Relaxed point defects in La6PdI8 (R-3)

Each is one defect in a periodic cell, named by the atoms that it adds and removes. Nearby atoms may have rearranged, and its site needn't be the most stable one. Unless it was free, the lattice is the bulk crystal's, which may come from another functional.

One I vacancy (I31La24Pd4, net moment 1.7 μB), relaxed in r2SCAN+rVV10:
59
Lattice="-7.7699 -4.486 10.927 0 8.972 10.927 0 0 -32.7811" pbc="T T T"
I -1.169 2.293 -25.651
La -2.447 0.238 -23.492
I -0.004 4.414 -21.854
Pd -3.84 2.227 -21.849
La -1.402 1.994 -20.187
La -5.094 0.054 -20.065
La -1.19 6.88 -20.132
I -2.406 4.482 -18.159
I -6.481 -2.219 -18.05
I -2.576 -0.129 -18.014
I -5.161 4.441 -14.76
I -1.401 6.813 -14.724
I -5.363 -0.003 -14.622
I -1.43 2.102 -14.642
La -2.797 -0.305 -12.71
La -6.596 2.388 -12.666
La -2.516 4.513 -12.713
La -6.34 -2.486 -12.565
I 0 0 -10.926
I -3.842 2.2 -10.93
Pd -0.008 4.533 -10.922
I -3.82 6.761 -10.927
La -1.026 6.761 -9.26
La -1.14 2.586 -9.157
La -5.363 4.501 -9.205
La -5.176 -0.101 -9.138
I -2.532 0.182 -7.226
I -2.679 4.647 -7.232
I -6.593 -2.19 -7.087
I -6.451 2.237 -7.123
I -1.265 2.282 -3.833
I -5.2 4.352 -3.797
I -5.091 0.16 -3.695
I -1.105 6.682 -3.715
La -6.636 -1.911 -1.783
La -2.651 4.536 -1.786
La -2.403 0.032 -1.739
La -6.753 2.248 -1.638
I -3.943 -2.258 -0.003
Pd 0 0 -0.007
I -3.945 2.283 0.001
Pd -3.922 6.698 0.005
La -1.217 2.077 1.722
La -5.342 4.703 1.667
La -5.27 0.047 1.789
La -1.67 6.691 1.77
I -6.346 -2.384 3.701
I -2.686 4.329 3.695
I -2.607 -0.017 3.804
I -6.37 2.319 3.84
I -1.344 6.735 7.094
I -5.086 -0.157 7.232
I -5.235 4.674 7.212
La -6.107 2.217 9.144
La -2.603 4.408 9.141
La -6.54 -2.421 9.188
I -7.754 0.058 10.924
La -4.96 4.18 12.697
I -6.661 2.202 14.628
